Relaxed structures from a DFT study of Mn on W's site beside an adatom of H in free-standing monolayer 2H-WS2

They can include metastable forms and reference structures, such as a clean host or a free molecule. Learned potentials proposed many of the starting structures, and made any amorphous part.

A slab (HMnS72W35, net moment 4 μB), relaxed in HSE06:
109
Lattice="18.9535 0 0 -9.4768 16.4142 0 0 0 19" pbc="T T F"
S -6.27 12.731 7.342
S 6.276 12.731 7.338
S 9.481 12.753 7.342
S -7.812 15.456 7.323
S 7.815 15.46 7.332
S 6.322 1.83 7.393
S 9.476 1.827 7.384
S 12.633 1.832 7.387
S 3.161 1.86 7.415
S 15.809 1.851 7.421
S 1.577 4.546 7.435
S -1.576 4.573 7.427
S 4.737 4.566 7.404
S 7.897 4.561 7.385
S 11.058 4.561 7.385
S 14.218 4.567 7.401
S -3.154 7.294 7.396
S 0.002 7.285 7.409
S 3.154 7.289 7.392
S 6.315 7.29 7.379
S 9.477 7.289 7.374
S 12.64 7.291 7.38
S -4.723 10.018 7.372
S -1.573 10.022 7.383
S 1.573 10.021 7.381
S 4.724 10.016 7.369
S 7.892 10.018 7.359
S 11.064 10.017 7.359
S -3.142 12.761 7.372
S -0.002 12.761 7.376
S 3.139 12.755 7.368
S -4.714 15.508 7.373
S -1.575 15.503 7.379
S 1.566 15.502 7.377
S 4.689 15.491 7.351
S -0.017 1.741 7.648
Mn 9.52 16.018 8.79
W 3.21 0.036 8.936
W 9.474 0 8.941
W 7.904 2.739 8.946
W 11.052 2.737 8.944
W 6.325 5.477 8.948
W 9.477 5.473 8.94
W 12.632 5.477 8.948
W -4.739 8.209 8.942
W 4.738 8.207 8.94
W 7.898 8.207 8.929
W 11.057 8.206 8.929
W -6.307 10.93 8.92
W -3.152 10.94 8.935
W 0 10.942 8.94
W 3.154 10.937 8.932
W 6.308 10.93 8.918
W 9.478 10.936 8.906
W -7.839 13.639 8.888
W 7.846 13.642 8.882
W -4.726 13.667 8.924
W -1.574 13.678 8.936
W 1.573 13.676 8.933
W 4.723 13.666 8.917
W -3.146 16.409 8.943
W 3.143 16.411 8.936
W 6.235 16.405 8.915
W 4.755 2.743 8.965
W 14.203 2.743 8.959
W -1.616 2.817 9.027
W 1.649 2.77 9.036
W -3.168 5.489 8.971
W 0 5.482 8.989
W 3.164 5.488 8.969
W -1.578 8.213 8.955
W 1.583 8.212 8.954
S 9.478 12.776 10.437
S -7.908 15.486 10.409
S 7.904 15.511 10.385
S 3.218 1.814 10.544
S 6.341 1.819 10.509
S 9.478 1.822 10.502
S 12.619 1.819 10.504
S 15.761 1.803 10.514
S 4.758 4.575 10.518
S 7.905 4.564 10.503
S 11.05 4.563 10.502
S 14.196 4.57 10.519
S -3.169 7.32 10.515
S 0.004 7.322 10.524
S 3.169 7.316 10.515
S 6.326 7.306 10.498
S 9.477 7.302 10.491
S 12.628 7.305 10.499
S -4.738 10.034 10.492
S -1.579 10.041 10.504
S 1.581 10.04 10.502
S 4.739 10.033 10.49
S 7.902 10.037 10.475
S 11.052 10.036 10.477
S -6.302 12.75 10.48
S -3.154 12.764 10.491
S 0.001 12.766 10.497
S 3.155 12.761 10.487
S 6.306 12.754 10.474
S -4.726 15.488 10.495
S -1.574 15.496 10.502
S 1.571 15.496 10.497
S 4.711 15.478 10.494
S 0.006 1.909 10.639
S -1.604 4.63 10.566
S 1.609 4.61 10.558
H 0.007 2.773 11.677

A slab (HMnS72W35, net moment 4 μB), relaxed in HSE06:
109
Lattice="18.9535 0 0 -9.4768 16.4142 0 0 0 19" pbc="T T F"
S -7.811 15.457 7.745
S 6.319 1.83 7.823
S 9.477 1.826 7.811
S 12.638 1.833 7.818
S 4.734 4.563 7.834
S 7.897 4.558 7.811
S 11.06 4.558 7.812
S 14.222 4.563 7.833
S -3.15 7.291 7.825
S 0.002 7.276 7.847
S 3.15 7.285 7.82
S 6.314 7.286 7.804
S 9.478 7.286 7.797
S 12.642 7.287 7.806
S -4.722 10.017 7.797
S -1.573 10.02 7.81
S 1.572 10.018 7.808
S 4.723 10.013 7.792
S 7.891 10.015 7.78
S 11.066 10.015 7.782
S -6.271 12.732 7.767
S 6.276 12.729 7.759
S 9.482 12.75 7.762
S -3.144 12.762 7.799
S -0.002 12.761 7.802
S 3.139 12.755 7.792
S -4.718 15.512 7.803
S -1.576 15.504 7.806
S 1.567 15.503 7.803
S 4.691 15.494 7.777
S 7.815 15.461 7.754
S 3.149 1.866 7.857
S 15.82 1.855 7.864
S 1.57 4.534 7.881
S -1.569 4.563 7.875
S -0.017 1.732 8.107
Mn 9.521 16.02 9.195
W -6.308 10.929 9.344
W 6.308 10.929 9.339
W 9.478 10.933 9.327
W -7.844 13.638 9.311
W 7.849 13.638 9.301
W 4.725 13.666 9.34
W 6.234 16.404 9.345
W 3.209 0.039 9.37
W 9.474 -0.001 9.367
W 4.754 2.743 9.399
W 7.904 2.738 9.373
W 11.053 2.736 9.371
W 14.207 2.742 9.394
W -3.168 5.49 9.404
W 0.002 5.479 9.435
W 3.163 5.488 9.401
W 6.325 5.476 9.375
W 9.478 5.472 9.365
W 12.633 5.475 9.376
W -4.739 8.208 9.368
W -1.578 8.213 9.386
W 1.584 8.212 9.384
W 4.738 8.206 9.364
W 7.898 8.205 9.351
W 11.057 8.204 9.353
W -3.152 10.94 9.361
W 0 10.942 9.367
W 3.154 10.936 9.356
W -4.728 13.669 9.35
W -1.574 13.678 9.362
W 1.573 13.675 9.358
W -3.147 16.409 9.372
W 3.144 16.41 9.364
W -1.613 2.813 9.487
W 1.646 2.765 9.496
S -7.91 15.487 10.835
S 7.899 15.505 10.81
S 6.344 1.818 10.938
S 9.479 1.821 10.929
S 12.618 1.816 10.934
S 4.761 4.576 10.948
S 7.906 4.564 10.929
S 11.05 4.562 10.929
S -3.172 7.324 10.945
S 3.173 7.319 10.943
S 6.327 7.306 10.922
S 9.477 7.301 10.914
S 12.627 7.305 10.925
S -4.739 10.035 10.917
S -1.579 10.043 10.932
S 1.583 10.042 10.929
S 4.74 10.033 10.913
S 7.901 10.035 10.896
S 11.051 10.035 10.899
S -6.305 12.75 10.904
S -3.155 12.765 10.916
S 0.001 12.766 10.922
S 3.156 12.761 10.91
S 6.308 12.753 10.895
S 9.477 12.772 10.858
S -4.726 15.487 10.925
S -1.573 15.495 10.928
S 1.572 15.495 10.923
S 4.71 15.473 10.921
S 3.225 1.813 10.986
S 15.759 1.796 10.956
S -1.615 4.646 11.012
S 1.621 4.625 11.006
S 14.195 4.57 10.951
S 0.004 7.327 10.959
H -0.066 0.798 11.228
S 0.01 2.146 11.255

A slab (HMnS72W35, charge -1, net moment 3 μB), relaxed in r2SCAN+rVV10:
109
Lattice="19.0199 0 0 -9.5099 16.4717 0 0 0 19" pbc="T T F"
S -6.304 12.789 7.346
S 6.305 12.789 7.346
S 9.51 12.806 7.347
S -7.877 15.532 7.339
S 7.878 15.532 7.339
S 6.34 1.835 7.4
S 9.51 1.831 7.393
S 12.681 1.835 7.4
S 3.165 1.863 7.423
S 15.856 1.863 7.423
S -1.575 4.553 7.433
S 1.576 4.553 7.433
S 4.751 4.579 7.409
S 7.923 4.575 7.392
S 11.098 4.575 7.392
S 14.27 4.579 7.408
S -3.162 7.312 7.395
S 0 7.303 7.411
S 3.162 7.312 7.396
S 6.335 7.315 7.384
S 9.51 7.316 7.378
S 12.685 7.316 7.384
S -4.741 10.055 7.374
S -1.579 10.057 7.384
S 1.58 10.057 7.384
S 4.742 10.055 7.374
S 7.918 10.058 7.363
S 11.102 10.058 7.362
S -3.156 12.808 7.376
S 0 12.808 7.381
S 3.157 12.808 7.376
S -4.741 15.562 7.376
S -1.581 15.558 7.386
S 1.582 15.558 7.386
S 4.742 15.562 7.376
S 0 1.69 7.649
Mn 9.51 16.111 8.797
W 3.213 0.031 8.947
W 15.808 0.031 8.946
W 9.51 5.492 8.949
W -4.752 8.237 8.947
W 4.753 8.237 8.947
W 7.924 8.238 8.936
W 11.096 8.238 8.936
W -6.331 10.976 8.926
W -3.164 10.979 8.94
W 0 10.98 8.947
W 3.165 10.979 8.94
W 6.332 10.976 8.926
W 9.51 10.98 8.913
W -7.881 13.704 8.896
W -4.748 13.719 8.931
W -1.58 13.725 8.944
W 1.581 13.725 8.944
W 4.749 13.719 8.931
W 7.882 13.704 8.896
W 7.929 2.746 8.956
W 11.092 2.746 8.956
W 1.64 2.778 9.043
W 4.765 2.751 8.975
W 14.256 2.751 8.975
W 17.38 2.778 9.043
W -3.167 5.501 8.975
W 0 5.489 8.994
W 3.168 5.501 8.976
W 6.344 5.496 8.957
W 12.677 5.496 8.957
W -1.585 8.239 8.959
W 1.586 8.239 8.959
W -3.164 16.464 8.952
W 0.001 16.469 8.952
W 3.165 16.464 8.952
S -7.96 15.562 10.416
S 7.961 15.562 10.416
S 6.357 1.823 10.522
S 9.51 1.827 10.517
S 12.664 1.823 10.522
S 4.769 4.589 10.531
S 7.93 4.58 10.516
S 11.091 4.58 10.516
S 14.251 4.589 10.53
S -3.176 7.339 10.523
S 0 7.34 10.531
S 3.177 7.339 10.523
S 6.346 7.333 10.509
S 9.51 7.331 10.501
S 12.675 7.333 10.509
S -4.755 10.071 10.5
S -1.585 10.074 10.512
S 1.586 10.074 10.512
S 4.756 10.071 10.5
S 7.929 10.076 10.486
S 11.091 10.076 10.486
S -6.335 12.806 10.49
S -3.169 12.809 10.5
S 0 12.81 10.508
S 3.169 12.809 10.5
S 6.336 12.806 10.49
S 9.51 12.824 10.45
S -4.751 15.541 10.51
S -1.582 15.549 10.514
S 1.583 15.549 10.514
S 4.752 15.541 10.51
S 3.216 1.817 10.554
S 15.805 1.817 10.554
S -1.606 4.62 10.572
S 1.607 4.62 10.572
S 0 1.887 10.67
H 0.001 2.814 11.661

A slab (HMnS72W35, charge -1, net moment 3 μB), relaxed in r2SCAN+rVV10:
109
Lattice="19.0199 0 0 -9.5099 16.4717 0 0 0 19" pbc="T T F"
S 6.335 1.835 7.813
S 9.51 1.831 7.803
S 12.686 1.835 7.813
S 3.152 1.866 7.849
S 15.868 1.866 7.848
S 4.747 4.576 7.824
S 7.922 4.573 7.802
S 11.099 4.573 7.802
S 14.274 4.576 7.824
S -3.159 7.31 7.809
S 0 7.297 7.832
S 3.16 7.31 7.808
S 6.334 7.313 7.793
S 9.51 7.313 7.787
S 12.687 7.313 7.794
S -4.741 10.055 7.784
S -1.579 10.056 7.796
S 1.579 10.056 7.796
S 4.742 10.055 7.784
S 7.918 10.056 7.772
S 11.102 10.056 7.773
S -6.307 12.79 7.758
S -3.159 12.809 7.786
S 0 12.809 7.791
S 3.159 12.809 7.786
S 6.308 12.79 7.758
S 9.51 12.802 7.759
S -7.883 15.532 7.758
S 7.884 15.532 7.758
S -4.747 15.566 7.791
S -1.583 15.559 7.796
S 1.584 15.559 7.796
S 4.748 15.566 7.791
S -1.571 4.547 7.861
S 1.571 4.547 7.86
S 0 1.69 8.089
Mn 9.51 16.119 9.205
W 7.924 8.236 9.345
W 11.096 8.236 9.345
W -6.331 10.975 9.336
W 6.331 10.975 9.336
W 9.51 10.976 9.324
W -7.886 13.699 9.31
W -4.75 13.719 9.344
W 4.75 13.719 9.343
W 7.886 13.698 9.31
W 3.209 0.031 9.367
W 15.811 0.031 9.367
W 4.763 2.75 9.393
W 7.928 2.745 9.367
W 11.092 2.745 9.367
W 14.258 2.75 9.393
W -3.167 5.503 9.392
W 0 5.488 9.422
W 3.167 5.503 9.392
W 6.343 5.494 9.368
W 9.51 5.491 9.358
W 12.677 5.494 9.368
W -4.753 8.236 9.357
W -1.586 8.24 9.374
W 1.586 8.24 9.373
W 4.753 8.236 9.357
W -3.165 10.979 9.35
W 0 10.981 9.357
W 3.165 10.979 9.35
W -1.581 13.726 9.354
W 1.582 13.726 9.354
W -3.166 16.465 9.365
W 0 16.469 9.362
W 3.166 16.464 9.364
W 1.636 2.778 9.482
W 17.384 2.778 9.482
S -7.949 15.552 10.84
S 7.949 15.552 10.839
S 6.358 1.823 10.936
S 9.51 1.826 10.927
S 12.662 1.823 10.936
S 4.771 4.59 10.945
S 7.931 4.579 10.926
S 11.09 4.579 10.926
S 14.249 4.59 10.945
S -3.179 7.343 10.937
S 0 7.346 10.949
S 3.179 7.343 10.937
S 6.346 7.332 10.919
S 9.51 7.328 10.91
S 12.674 7.332 10.919
S -4.756 10.071 10.91
S -1.586 10.077 10.924
S 1.586 10.077 10.924
S 4.756 10.071 10.91
S 7.928 10.072 10.896
S 11.092 10.072 10.896
S -6.335 12.803 10.902
S -3.169 12.809 10.911
S 0 12.811 10.918
S 3.169 12.809 10.911
S 6.335 12.803 10.902
S 9.51 12.815 10.865
S -4.75 15.539 10.924
S -1.582 15.549 10.924
S 1.582 15.549 10.924
S 4.75 15.539 10.924
S 3.218 1.817 10.979
S 15.802 1.817 10.979
S -1.616 4.636 11.002
S 1.616 4.637 11.002
H 0.003 0.749 11.2
S 0 2.109 11.242

A slab (HMnS72W35, charge -1, net moment 5 μB), relaxed in r2SCAN+rVV10:
109
Lattice="19.0199 0 0 -9.5099 16.4717 0 0 0 19" pbc="T T F"
S 6.309 12.778 7.348
S 9.515 12.772 7.342
S -7.846 15.514 7.317
S 7.862 15.519 7.347
S 6.338 1.837 7.402
S 9.512 1.832 7.393
S 12.69 1.837 7.396
S 15.894 1.843 7.439
S 3.157 1.861 7.425
S -1.577 4.623 7.417
S 1.581 4.588 7.431
S 4.75 4.582 7.411
S 7.924 4.573 7.394
S 11.102 4.573 7.395
S 14.277 4.579 7.408
S -3.165 7.332 7.402
S 0.003 7.331 7.414
S 3.165 7.326 7.398
S 6.335 7.313 7.388
S 9.512 7.31 7.382
S 12.688 7.313 7.388
S 7.916 10.046 7.368
S 11.105 10.046 7.369
S -4.742 10.059 7.379
S -1.581 10.068 7.389
S 1.578 10.067 7.388
S 4.742 10.055 7.376
S -6.307 12.782 7.354
S -3.158 12.81 7.381
S -0.003 12.812 7.384
S 3.151 12.801 7.376
S 4.704 15.537 7.35
S -4.738 15.561 7.381
S -1.585 15.56 7.388
S 1.573 15.558 7.387
S -0.016 1.775 7.668
Mn 9.57 16.065 8.809
W 3.212 0.022 8.946
W 7.925 8.23 8.941
W 11.098 8.228 8.942
W -6.328 10.971 8.933
W -3.166 10.983 8.947
W 3.165 10.979 8.944
W 6.326 10.97 8.93
W 9.51 10.964 8.92
W -4.748 13.719 8.937
W -1.582 13.728 8.949
W 1.578 13.724 8.946
W 4.74 13.715 8.929
W 7.907 13.662 8.896
W 11.117 13.663 8.902
W 6.259 16.421 8.923
W 3.161 16.465 8.948
W 9.506 0 8.953
W 7.931 2.746 8.958
W 11.098 2.743 8.956
W 14.269 2.748 8.969
W 1.646 2.817 9.041
W 4.761 2.752 8.975
W -1.597 2.88 9.028
W -3.173 5.521 8.98
W 0.001 5.525 8.998
W 3.172 5.52 8.978
W 6.344 5.494 8.96
W 9.512 5.488 8.952
W 12.684 5.492 8.959
W -4.756 8.244 8.954
W 4.755 8.241 8.951
W -1.584 8.255 8.966
W 1.589 8.253 8.965
W -0.001 10.989 8.952
W -3.165 16.467 8.956
S -7.94 15.543 10.437
S 7.945 15.568 10.395
S 6.354 1.827 10.523
S 9.514 1.829 10.518
S 12.678 1.824 10.519
S 15.853 1.798 10.51
S 4.769 4.59 10.532
S 7.931 4.577 10.518
S 11.095 4.575 10.516
S 14.257 4.58 10.532
S 6.346 7.329 10.513
S 9.511 7.322 10.507
S 12.677 7.326 10.515
S -3.18 7.356 10.53
S 0.005 7.365 10.541
S 3.181 7.352 10.53
S -4.756 10.074 10.51
S -1.586 10.086 10.521
S 1.586 10.084 10.519
S 4.755 10.072 10.508
S 7.924 10.064 10.491
S 11.094 10.063 10.493
S -6.337 12.799 10.494
S -3.17 12.813 10.507
S -0.001 12.817 10.514
S 3.167 12.807 10.503
S 6.336 12.8 10.489
S 9.512 12.793 10.469
S -4.751 15.543 10.512
S 4.728 15.526 10.517
S -1.583 15.554 10.517
S 1.579 15.552 10.512
S 3.209 1.817 10.551
S 0.009 1.933 10.638
S 1.613 4.65 10.577
S -1.605 4.675 10.589
H 0.014 2.798 11.683

A slab (HMnS72W35, charge -1, net moment 3 μB), relaxed in HSE06:
109
Lattice="18.9535 0 0 -9.4768 16.4142 0 0 0 19" pbc="T T F"
S 6.322 1.828 7.408
S 9.477 1.824 7.402
S 12.632 1.828 7.409
S 3.163 1.858 7.428
S 15.791 1.858 7.428
S -1.574 4.538 7.436
S 1.575 4.538 7.436
S 4.737 4.564 7.415
S 7.897 4.559 7.401
S 11.057 4.559 7.401
S 14.217 4.564 7.416
S -3.152 7.286 7.403
S 0 7.276 7.417
S 3.152 7.286 7.403
S 6.314 7.291 7.392
S 9.477 7.292 7.388
S 12.64 7.291 7.392
S -4.724 10.019 7.384
S -1.573 10.021 7.393
S 1.574 10.021 7.393
S 4.724 10.019 7.384
S 7.891 10.024 7.373
S 11.063 10.024 7.373
S -6.274 12.741 7.356
S 6.275 12.741 7.356
S -3.143 12.762 7.386
S 0 12.762 7.392
S 3.143 12.762 7.386
S 9.477 12.768 7.363
S -7.835 15.475 7.353
S -4.717 15.507 7.385
S -1.573 15.502 7.396
S 1.574 15.502 7.396
S 4.717 15.507 7.386
S 7.835 15.475 7.353
S 0 1.711 7.615
Mn 9.477 16.059 8.818
W 7.897 8.211 8.941
W 11.057 8.211 8.941
W -6.307 10.936 8.932
W -3.151 10.939 8.946
W 3.152 10.939 8.946
W 6.308 10.936 8.932
W 9.477 10.943 8.919
W -7.84 13.654 8.903
W -4.726 13.669 8.938
W 4.727 13.669 8.938
W 7.84 13.654 8.903
W 3.212 0.034 8.95
W 15.742 0.034 8.95
W 4.754 2.742 8.977
W 7.903 2.738 8.961
W 11.051 2.738 8.961
W 14.2 2.742 8.978
W 1.639 2.764 9.035
W 17.315 2.764 9.035
W -3.157 5.481 8.977
W 0 5.467 8.992
W 3.158 5.481 8.977
W 6.323 5.478 8.961
W 9.477 5.474 8.954
W 12.631 5.478 8.961
W -4.736 8.206 8.951
W -1.579 8.208 8.962
W 1.58 8.208 8.962
W 4.736 8.206 8.951
W 0 10.939 8.952
W -1.573 13.676 8.95
W 1.574 13.676 8.95
W -3.148 16.406 8.958
W 0 16.411 8.958
W 3.148 16.406 8.958
S 9.477 12.785 10.448
S -7.917 15.5 10.424
S 7.918 15.5 10.424
S 3.209 1.815 10.55
S 6.337 1.818 10.522
S 9.477 1.821 10.518
S 12.616 1.818 10.523
S 4.753 4.574 10.528
S 7.903 4.565 10.516
S 11.051 4.565 10.516
S 14.2 4.574 10.529
S -3.164 7.311 10.522
S 0 7.309 10.527
S 3.165 7.311 10.522
S 6.324 7.307 10.509
S 9.477 7.306 10.502
S 12.63 7.307 10.509
S -4.737 10.033 10.501
S -1.579 10.035 10.512
S 1.579 10.035 10.512
S 4.738 10.033 10.501
S 7.902 10.042 10.487
S 11.052 10.042 10.487
S -6.305 12.757 10.494
S -3.155 12.762 10.503
S 0 12.762 10.51
S 3.155 12.762 10.503
S 6.305 12.757 10.494
S -4.728 15.487 10.512
S -1.575 15.494 10.516
S 1.575 15.494 10.516
S 4.729 15.487 10.512
S 15.745 1.815 10.55
S 0 1.875 10.647
S -1.6 4.598 10.563
S 1.601 4.598 10.563
H 0 2.785 11.647

A slab (HMnS72W35, charge -1, net moment 3 μB), relaxed in HSE06:
109
Lattice="18.9535 0 0 -9.4768 16.4142 0 0 0 19" pbc="T T F"
S 6.318 1.828 7.819
S 9.477 1.825 7.809
S 12.636 1.828 7.819
S 4.733 4.562 7.828
S 7.895 4.558 7.808
S 11.059 4.559 7.808
S 14.22 4.562 7.828
S -3.148 7.285 7.814
S 0 7.268 7.837
S 3.149 7.284 7.814
S 6.312 7.29 7.799
S 9.477 7.29 7.793
S 12.641 7.29 7.799
S -4.723 10.019 7.791
S -1.573 10.019 7.803
S 1.573 10.019 7.803
S 4.724 10.019 7.791
S 7.891 10.024 7.779
S 11.063 10.024 7.779
S -6.278 12.743 7.765
S 6.278 12.743 7.764
S -3.145 12.763 7.794
S 0 12.762 7.799
S 3.145 12.763 7.794
S 9.477 12.766 7.77
S -7.841 15.477 7.768
S -4.724 15.511 7.798
S -1.575 15.504 7.804
S 1.576 15.504 7.803
S 4.724 15.511 7.797
S 7.842 15.477 7.767
S 3.15 1.862 7.852
S 15.803 1.862 7.851
S -1.568 4.53 7.864
S 1.568 4.529 7.864
S 0 1.706 8.058
Mn 9.477 16.068 9.219
W 7.896 8.209 9.347
W 11.057 8.209 9.347
W -6.307 10.936 9.339
W 6.308 10.936 9.338
W 9.477 10.941 9.326
W -7.845 13.651 9.314
W -4.729 13.671 9.347
W 4.729 13.671 9.346
W 7.845 13.651 9.313
W 3.209 0.036 9.369
W 15.745 0.036 9.367
W 4.752 2.743 9.393
W 7.902 2.737 9.368
W 11.052 2.737 9.368
W 14.201 2.743 9.393
W -3.158 5.483 9.392
W 0 5.464 9.42
W 3.158 5.483 9.392
W 6.323 5.477 9.369
W 9.477 5.474 9.36
W 12.631 5.477 9.369
W -4.736 8.207 9.359
W -1.58 8.209 9.375
W 1.58 8.209 9.375
W 4.736 8.207 9.359
W -3.152 10.939 9.354
W 0 10.94 9.361
W 3.152 10.939 9.353
W -1.574 13.677 9.358
W 1.575 13.677 9.357
W -3.15 16.407 9.367
W 0 16.411 9.364
W 3.15 16.407 9.367
W 1.636 2.762 9.476
W 17.317 2.762 9.474
S -7.908 15.494 10.844
S 7.909 15.493 10.842
S 6.34 1.817 10.933
S 9.477 1.821 10.925
S 12.614 1.817 10.932
S 4.756 4.576 10.941
S 7.904 4.565 10.923
S 11.05 4.565 10.923
S 14.197 4.576 10.941
S -3.167 7.315 10.934
S 0 7.314 10.945
S 3.168 7.315 10.934
S 6.325 7.307 10.916
S 9.477 7.305 10.907
S 12.629 7.307 10.916
S -4.738 10.034 10.908
S -1.58 10.038 10.922
S 1.58 10.038 10.922
S 4.738 10.034 10.908
S 7.901 10.039 10.893
S 11.052 10.039 10.894
S -6.306 12.755 10.902
S -3.155 12.763 10.91
S 0 12.764 10.917
S 3.156 12.763 10.91
S 6.306 12.755 10.901
S 9.477 12.778 10.859
S -4.727 15.486 10.924
S -1.574 15.494 10.923
S 1.575 15.494 10.923
S 4.728 15.487 10.923
S 3.216 1.816 10.974
S 15.739 1.815 10.973
S -1.612 4.613 10.993
S 1.612 4.614 10.994
H -0.002 0.741 11.236
S -0.001 2.098 11.222

A slab (HMnS72W35, charge -1, net moment 5 μB), relaxed in HSE06:
109
Lattice="18.9535 0 0 -9.4768 16.4142 0 0 0 19" pbc="T T F"
S -7.822 15.46 7.336
S 6.319 1.828 7.409
S 9.479 1.824 7.399
S 12.643 1.829 7.401
S 15.83 1.836 7.439
S 3.155 1.853 7.43
S -1.576 4.61 7.419
S 1.58 4.577 7.431
S 4.736 4.567 7.415
S 7.897 4.557 7.4
S 11.062 4.556 7.401
S 14.225 4.564 7.412
S -3.155 7.307 7.407
S 0.003 7.307 7.416
S 3.155 7.302 7.403
S 6.314 7.288 7.395
S 9.479 7.284 7.39
S 12.644 7.287 7.395
S -4.725 10.024 7.387
S -1.575 10.034 7.396
S 1.573 10.032 7.395
S 4.725 10.019 7.384
S 7.888 10.01 7.378
S 11.067 10.01 7.38
S -6.285 12.736 7.364
S 6.287 12.731 7.359
S 9.482 12.723 7.358
S -3.148 12.765 7.39
S -0.003 12.767 7.392
S 3.141 12.756 7.384
S -4.722 15.505 7.391
S -1.579 15.504 7.396
S 1.568 15.502 7.394
S 4.69 15.482 7.364
S 7.828 15.459 7.36
S -0.015 1.807 7.628
Mn 9.529 16.031 8.834
W 7.898 8.199 8.945
W 11.06 8.197 8.946
W -6.304 10.931 8.939
W 3.154 10.94 8.948
W 6.303 10.929 8.936
W 9.477 10.921 8.927
W 7.878 13.603 8.908
W 11.079 13.604 8.912
W -4.732 13.671 8.943
W 1.573 13.676 8.95
W 4.723 13.665 8.935
W 6.242 16.37 8.928
W 3.203 0.024 8.952
W 9.474 -0.001 8.956
W 4.748 2.744 8.976
W 7.904 2.736 8.96
W 11.059 2.733 8.957
W 14.217 2.739 8.968
W 1.645 2.808 9.031
W -1.596 2.864 9.017
W -3.164 5.502 8.979
W 0.002 5.505 8.993
W 3.163 5.501 8.977
W 6.323 5.474 8.961
W 9.479 5.468 8.954
W 12.639 5.472 8.96
W -4.739 8.214 8.956
W -1.578 8.225 8.967
W 1.584 8.224 8.965
W 4.738 8.211 8.954
W -3.154 10.944 8.951
W -0.001 10.949 8.955
W -1.576 13.68 8.953
W -3.152 16.408 8.959
W 3.149 16.408 8.951
S -7.907 15.481 10.449
S 7.904 15.501 10.411
S 3.201 1.815 10.544
S 6.334 1.821 10.521
S 9.481 1.822 10.516
S 12.634 1.818 10.516
S 15.794 1.795 10.505
S 4.752 4.575 10.528
S 7.904 4.561 10.516
S 11.056 4.558 10.514
S 14.207 4.564 10.527
S -3.167 7.328 10.527
S 0.005 7.336 10.535
S 3.169 7.324 10.526
S 6.323 7.301 10.511
S 9.478 7.295 10.506
S 12.634 7.299 10.513
S -4.737 10.036 10.51
S -1.579 10.048 10.519
S 1.58 10.047 10.516
S 4.737 10.034 10.507
S 7.895 10.024 10.493
S 11.057 10.024 10.494
S -6.311 12.75 10.498
S 6.31 12.749 10.493
S 9.479 12.74 10.473
S -3.158 12.767 10.507
S 0 12.77 10.513
S 3.155 12.761 10.503
S -4.733 15.49 10.512
S -1.577 15.498 10.516
S 1.574 15.497 10.511
S 4.712 15.473 10.514
S 0.011 1.928 10.612
S 1.607 4.631 10.566
S -1.598 4.654 10.577
H 0.01 2.778 11.664

A slab (HMnS72W35, charge -2, net moment 4 μB), relaxed in r2SCAN+rVV10:
109
Lattice="19.0199 0 0 -9.5099 16.4717 0 0 0 19" pbc="T T F"
S 3.189 1.84 7.373
S 6.354 1.828 7.386
S 9.518 1.827 7.401
S 12.681 1.822 7.42
S 15.838 1.807 7.436
S -0.002 1.884 7.369
S -1.592 4.592 7.391
S 1.588 4.611 7.369
S 4.761 4.588 7.386
S 7.931 4.578 7.398
S 11.099 4.573 7.409
S 14.265 4.57 7.416
S -3.172 7.322 7.405
S -0.004 7.333 7.396
S 3.169 7.334 7.393
S 6.342 7.328 7.401
S 9.511 7.324 7.409
S 12.681 7.32 7.41
S -4.754 10.062 7.405
S -1.585 10.065 7.399
S 1.582 10.07 7.401
S 4.749 10.069 7.408
S 7.919 10.07 7.42
S 11.091 10.067 7.416
S -6.329 12.796 7.392
S -3.161 12.801 7.396
S 0.002 12.805 7.4
S 3.167 12.809 7.418
S 6.328 12.81 7.426
S 9.485 12.811 7.436
S -7.878 15.526 7.368
S -4.722 15.539 7.369
S -1.574 15.548 7.393
S 1.585 15.548 7.408
S 4.748 15.545 7.426
S 7.957 15.574 7.593
W 3.234 0.003 8.927
Mn 0.288 0.165 8.864
W 4.763 2.749 8.939
W 1.621 2.798 8.927
W 3.166 5.503 8.948
W -3.16 16.46 8.948
W 15.769 0.003 9.025
W 7.929 2.743 8.955
W 11.092 2.743 8.971
W 14.262 2.744 8.985
W 17.404 2.78 8.958
W -3.163 5.498 8.97
W 0.002 5.502 8.953
W 6.341 5.494 8.955
W 9.511 5.49 8.966
W 12.68 5.492 8.972
W -4.753 8.236 8.97
W -1.586 8.24 8.964
W 1.582 8.241 8.96
W 4.75 8.235 8.964
W 7.922 8.234 8.971
W 11.097 8.234 8.972
W -6.329 10.982 8.97
W -3.166 10.977 8.964
W -0.004 10.978 8.965
W 3.159 10.974 8.973
W 6.319 10.973 8.984
W 9.508 10.978 8.985
W -4.743 13.721 8.953
W -1.581 13.72 8.96
W 1.574 13.719 8.973
W 4.737 13.715 8.995
W 7.889 13.653 9.025
W 11.11 13.682 8.958
W -0.003 16.466 8.963
W 3.153 16.456 8.984
S 0.016 1.814 10.452
S 3.181 1.836 10.487
S 6.34 1.828 10.508
S 9.503 1.827 10.525
S 12.667 1.829 10.54
S 15.85 1.854 10.549
S -1.574 4.588 10.531
S 1.59 4.587 10.516
S 4.754 4.575 10.508
S 7.921 4.572 10.519
S 11.092 4.575 10.53
S 14.266 4.584 10.536
S -3.166 7.325 10.531
S 0.001 7.324 10.521
S 3.165 7.319 10.521
S 6.334 7.315 10.525
S 9.509 7.317 10.53
S 12.683 7.321 10.533
S 4.737 10.049 10.537
S -4.749 10.066 10.531
S -1.586 10.065 10.529
S 1.575 10.06 10.53
S 7.918 10.054 10.541
S 11.104 10.061 10.536
S -6.323 12.814 10.531
S -3.166 12.809 10.521
S -0.01 12.804 10.53
S 3.145 12.796 10.544
S 9.532 12.798 10.549
S 1.562 15.548 10.537
S -7.93 15.577 10.452
S -4.741 15.554 10.516
S -1.589 15.552 10.521
S 6.297 12.766 10.574
S 4.695 15.541 10.575
S 7.865 15.521 10.628
H 7.071 15.062 11.631
